Relaxed crystal structures

LiMnN (P4/nmm), relaxed in r2SCAN+rVV10:
{"group": "P4/nmm", "origin": 2, "cell": {"a": 3.483, "c": 4.976}, "sites": [["Mn", "2a", 0.75, 0.25, 0], ["Li", "2b", 0.75, 0.25, 0.5], ["N", "2c", 0.25, 0.25, 0.2344]]}

Li3Mn(CN2)N (P4/nmm), relaxed in r2SCAN+rVV10:
{"group": "P4/nmm", "origin": 2, "cell": {"a": 3.528, "c": 13.84}, "sites": [["Mn", "2a", 0.75, 0.25, 0], ["N", "2c", 0.25, 0.25, 0.0836], ["Li", "4f", 0.75, 0.25, 0.18], ["N", "2c", 0.25, 0.25, 0.7486], ["C", "2c", 0.25, 0.25, 0.66], ["N", "2c", 0.25, 0.25, 0.5714], ["Li", "2b", 0.75, 0.25, 0.5]]}

Li3Mn(CN2)N (P4/nmm), relaxed in r2SCAN+rVV10:
{"group": "P4/nmm", "origin": 2, "cell": {"a": 3.405, "c": 13.94}, "sites": [["Mn", "2a", 0.75, 0.25, 0], ["N", "2c", 0.25, 0.25, 0.0813], ["Li", "4f", 0.75, 0.25, 0.1764], ["N", "2c", 0.25, 0.25, 0.7496], ["C", "2c", 0.25, 0.25, 0.6617], ["N", "2c", 0.25, 0.25, 0.574], ["Li", "2b", 0.75, 0.25, 0.5]]}

LiBaMn3N3 (P4/nmm), relaxed in r2SCAN+rVV10:
{"group": "P4/nmm", "origin": 2, "cell": {"a": 3.51, "c": 16.528}, "sites": [["Mn", "2a", 0.75, 0.25, 0], ["N", "2c", 0.25, 0.25, 0.0666], ["Ba", "2c", 0.25, 0.25, 0.8253], ["N", "2c", 0.25, 0.25, 0.2832], ["Mn", "4f", 0.75, 0.25, 0.3493], ["N", "2c", 0.25, 0.25, 0.5801], ["Li", "2b", 0.75, 0.25, 0.5]]}

Li4Mn2N2S (I4/mmm), relaxed in r2SCAN+rVV10:
{"group": "I4/mmm", "cell": {"a": 3.601, "c": 15.908}, "sites": [["S", "2a", 0, 0, 0], ["Li", "8g", 0, 0.5, 0.0935], ["Mn", "4d", 0, 0.5, 0.25], ["N", "4e", 0, 0, 0.3211]]}
